Relaxed crystal structures

BiInSe3 (R3m), relaxed in r2SCAN+rVV10:
{"group": "R3m", "cell": {"a": 4.046, "c": 28.743}, "sites": [["Bi", "3a", 0, 0, 0], ["In", "3a", 0, 0, 0.2021], ["Se", "3a", 0, 0, 0.3886], ["Se", "3a", 0, 0, 0.5968], ["Se", "3a", 0, 0, 0.8232]]}

In2Se3 (P-3m1), relaxed in r2SCAN+rVV10:
{"group": "P-3m1", "cell": {"a": 3.955, "c": 9.547}, "sites": [["In", "2d", "1/3", "2/3", 0.1947], ["Se", "1a", 0, 0, 0], ["Se", "2d", "1/3", "2/3", 0.6661]]}

InGa3Se4 (P63mc), relaxed in r2SCAN+rVV10:
{"group": "P6_3mc", "cell": {"a": 3.814, "c": 32.636}, "sites": [["In", "2a", 0, 0, 0], ["Ga", "2a", 0, 0, 0.08], ["Ga", "2b", "1/3", "2/3", 0.249], ["Ga", "2b", "1/3", "2/3", 0.3236], ["Se", "2a", 0, 0, 0.2143], ["Se", "2a", 0, 0, 0.3581], ["Se", "2b", "1/3", "2/3", 0.4577], ["Se", "2b", "1/3", "2/3", 0.6148]]}

HgIn2Se3 (C2/m), relaxed in r2SCAN+rVV10:
{"group": "C2/m", "cell": {"a": 20.831, "b": 4.061, "c": 8.884, "beta": 94.36}, "sites": [["Hg", "4i", 0.1821, 0, 0.4397], ["In", "4i", 0.2033, 0, 0.7406], ["In", "4i", 0.4552, 0, 0.3291], ["Se", "4i", 0.0855, 0, 0.8438], ["Se", "4i", 0.2255, 0, 0.1617], ["Se", "4i", 0.4213, 0, 0.6054]]}

Bi2In2Se5 (P-3m1), relaxed in r2SCAN+rVV10:
{"group": "P-3m1", "cell": {"a": 4.157, "c": 16.326}, "sites": [["Bi", "2c", 0, 0, 0.322], ["In", "2d", "1/3", "2/3", 0.1005], ["Se", "1a", 0, 0, 0], ["Se", "2d", "1/3", "2/3", 0.4157], ["Se", "2d", "1/3", "2/3", 0.799]]}

InGa3Se4 (P3m1), relaxed in r2SCAN+rVV10:
{"group": "P3m1", "cell": {"a": 3.816, "c": 32.612}, "sites": [["In", "1a", 0, 0, 0.0425], ["In", "1a", 0, 0, 0.9574], ["Se", "1c", "2/3", "1/3", 0.0849], ["Se", "1c", "2/3", "1/3", 0.915], ["Ga", "1b", "1/3", "2/3", 0.2178], ["Ga", "1b", "1/3", "2/3", 0.2925], ["Se", "1a", 0, 0, 0.1832], ["Se", "1a", 0, 0, 0.3271], ["Ga", "1a", 0, 0, 0.4626], ["Ga", "1a", 0, 0, 0.5373], ["Se", "1b", "1/3", "2/3", 0.428], ["Se", "1b", "1/3", "2/3", 0.5719], ["Ga", "1c", "2/3", "1/3", 0.7063], ["Ga", "1c", "2/3", "1/3", 0.7809], ["Se", "1a", 0, 0, 0.6716], ["Se", "1a", 0, 0, 0.8156]]}
